Relaxed structures: YRuO3

Films of YRuO3 with (100) faces were cut to different thicknesses. Each has the bulk's composition, and bare surfaces. The in-plane lattice was held at the bulk's, and all atoms relaxed.

The (100) surface of YRuO3 (Pnma), 5.8 Å film, spin-polarized, relaxed in r2SCAN:
20
Lattice="7.5476 0 0 0 5.172 0 0 0 18.1382" pbc="T T F"
O 3.895 4.26 6.6
O 7.426 4.26 6.6
O 5.661 2.044 7.219
Y 1.887 5.128 7.217
Ru 3.819 2.655 7.684
Ru 7.503 2.655 7.684
Y 5.661 5.067 7.792
O 1.887 3.214 8.189
O 0.392 0.874 8.64
O 3.382 0.874 8.64
O 4.166 3.46 9.498
O 7.156 3.46 9.498
O 5.661 0.628 9.949
Y 1.887 2.481 10.346
Ru 0.045 0.069 10.454
Ru 3.729 0.069 10.454
Y 5.661 2.542 10.922
O 1.887 4.629 10.919
O 0.121 1.674 11.538
O 3.653 1.674 11.538

The (100) surface of YRuO3 (Pnma), 5.8 Å film, spin-polarized, relaxed in PBEsol (doubtful):
20
Lattice="7.496 0 0 0 5.1181 0 0 0 18.1382" pbc="T T F"
O 3.864 4.232 6.627
O 7.38 4.232 6.627
O 5.622 2.108 7.237
Y 1.874 5.057 7.202
Ru 3.829 2.594 7.703
Ru 7.415 2.594 7.703
Y 5.622 4.998 7.802
O 1.874 3.148 8.175
O 0.404 0.873 8.643
O 3.344 0.873 8.643
O 4.152 3.432 9.495
O 7.092 3.432 9.495
O 5.622 0.589 9.963
Y 1.874 2.439 10.336
Ru 0.081 0.035 10.435
Ru 3.667 0.035 10.435
Y 5.622 2.498 10.936
O 1.874 4.667 10.901
O 0.116 1.673 11.511
O 3.632 1.673 11.511

The (100) surface of YRuO3 (Pnma), 8.7 Å film, spin-polarized, relaxed in r2SCAN:
30
Lattice="7.5476 0 0 0 5.172 0 0 0 21.0475" pbc="T T F"
O 3.931 4.484 6.609
O 7.391 4.484 6.609
Y 1.887 0.219 7.237
O 5.661 2.216 7.222
Ru 3.825 2.852 7.622
Ru 7.496 2.852 7.622
Y 5.661 0.109 7.835
O 1.887 3.401 8.042
O 0.45 1.057 8.737
O 3.324 1.057 8.737
O 4.131 3.498 9.492
O 7.191 3.498 9.492
O 5.661 0.635 10.059
Y 1.887 2.456 10.071
Ru 0 0 10.524
Ru 3.774 0 10.524
Y 5.661 2.716 10.976
O 1.887 4.537 10.989
O 0.357 1.674 11.556
O 3.417 1.674 11.556
O 4.224 4.115 12.311
O 7.098 4.115 12.311
O 5.661 1.771 13.006
Y 1.887 5.063 13.212
Ru 0.051 2.32 13.426
Ru 3.722 2.32 13.426
O 1.887 2.956 13.825
Y 5.661 4.953 13.81
O 0.157 0.688 14.438
O 3.617 0.688 14.438

The (100) surface of YRuO3 (Pnma), 8.7 Å film, spin-polarized, relaxed in PBEsol (doubtful):
30
Lattice="7.496 0 0 0 5.1181 0 0 0 21.0475" pbc="T T F"
O 3.888 4.462 6.626
O 7.356 4.462 6.626
Y 1.874 0.222 7.237
O 5.622 2.342 7.262
Ru 3.82 2.813 7.663
Ru 7.424 2.813 7.663
Y 5.622 0.141 7.774
O 1.874 3.323 7.997
O 0.449 1.029 8.759
O 3.299 1.029 8.759
O 4.036 3.426 9.531
O 7.208 3.426 9.531
O 5.622 0.596 10.013
Y 1.874 2.443 10.064
Ru 0 0 10.524
Ru 3.748 0 10.524
Y 5.622 2.676 10.984
O 1.874 4.522 11.034
O 0.288 1.692 11.516
O 3.46 1.692 11.516
O 4.197 4.089 12.288
O 7.047 4.089 12.288
O 5.622 1.795 13.05
Y 1.874 4.977 13.273
Ru 0.072 2.305 13.385
Ru 3.676 2.305 13.385
O 1.874 2.776 13.786
Y 5.622 4.896 13.81
O 0.14 0.656 14.422
O 3.608 0.656 14.422

The (100) surface of YRuO3 (Pnma), 11.6 Å film, spin-polarized, relaxed in r2SCAN:
40
Lattice="7.5476 0 0 0 5.172 0 0 0 23.9568" pbc="T T F"
O 3.931 4.386 6.597
O 7.39 4.386 6.597
Y 1.887 0.113 7.217
O 5.661 2.128 7.212
Ru 3.828 2.759 7.621
Ru 7.494 2.759 7.621
Y 5.661 0.022 7.811
O 1.887 3.306 8.04
O 0.441 0.957 8.71
O 3.332 0.957 8.71
O 4.139 3.38 9.506
O 7.182 3.38 9.506
O 5.661 0.57 10.057
Y 1.887 2.33 10.076
Ru 3.785 5.083 10.481
Ru 7.537 5.083 10.481
O 1.887 4.425 10.866
Y 5.661 2.621 11.005
O 0.439 1.537 11.648
O 3.335 1.537 11.648
O 4.213 4.123 12.309
O 7.109 4.123 12.309
Y 1.887 0.035 12.952
O 5.661 1.839 13.091
Ru 0.011 2.497 13.475
Ru 3.763 2.497 13.475
O 1.887 3.156 13.9
Y 5.661 4.916 13.881
O 0.366 0.794 14.451
O 3.408 0.794 14.451
O 4.215 3.543 15.247
O 7.106 3.543 15.247
O 5.661 0.72 15.917
Y 1.887 2.608 16.146
Ru 0.054 0.173 16.336
Ru 3.72 0.173 16.336
Y 5.661 2.699 16.74
O 1.887 4.714 16.745
O 0.157 1.8 17.36
O 3.617 1.8 17.36

The (100) surface of YRuO3 (Pnma), 11.6 Å film, spin-polarized, relaxed in PBEsol (doubtful):
40
Lattice="7.496 0 0 0 5.1181 0 0 0 23.9568" pbc="T T F"
O 3.886 4.36 6.626
O 7.358 4.36 6.626
Y 1.874 0.107 7.229
O 5.622 2.261 7.29
Y 5.622 0.044 7.747
Ru 3.822 2.713 7.682
Ru 7.422 2.713 7.682
O 1.874 3.208 7.989
O 0.43 0.927 8.745
O 3.318 0.927 8.745
O 4.03 3.295 9.583
O 7.214 3.295 9.583
O 5.622 0.533 10.015
Y 1.874 2.309 10.088
Ru 3.786 5.044 10.487
Ru 7.458 5.044 10.487
O 1.874 4.407 10.855
Y 5.622 2.582 11.025
O 0.45 1.526 11.68
O 3.298 1.526 11.68
O 4.198 4.085 12.276
O 7.046 4.085 12.276
Y 1.874 0.023 12.931
O 5.622 1.848 13.102
Ru 0.038 2.485 13.47
Ru 3.71 2.485 13.47
O 1.874 3.092 13.942
Y 5.622 4.868 13.868
O 0.282 0.736 14.374
O 3.466 0.736 14.374
O 4.178 3.486 15.212
O 7.066 3.486 15.212
O 5.622 0.649 15.968
Y 1.874 2.604 16.21
Ru 0.074 0.154 16.275
Ru 3.674 0.154 16.275
Y 5.622 2.666 16.728
O 1.874 4.82 16.666
O 0.138 1.801 17.331
O 3.61 1.801 17.331
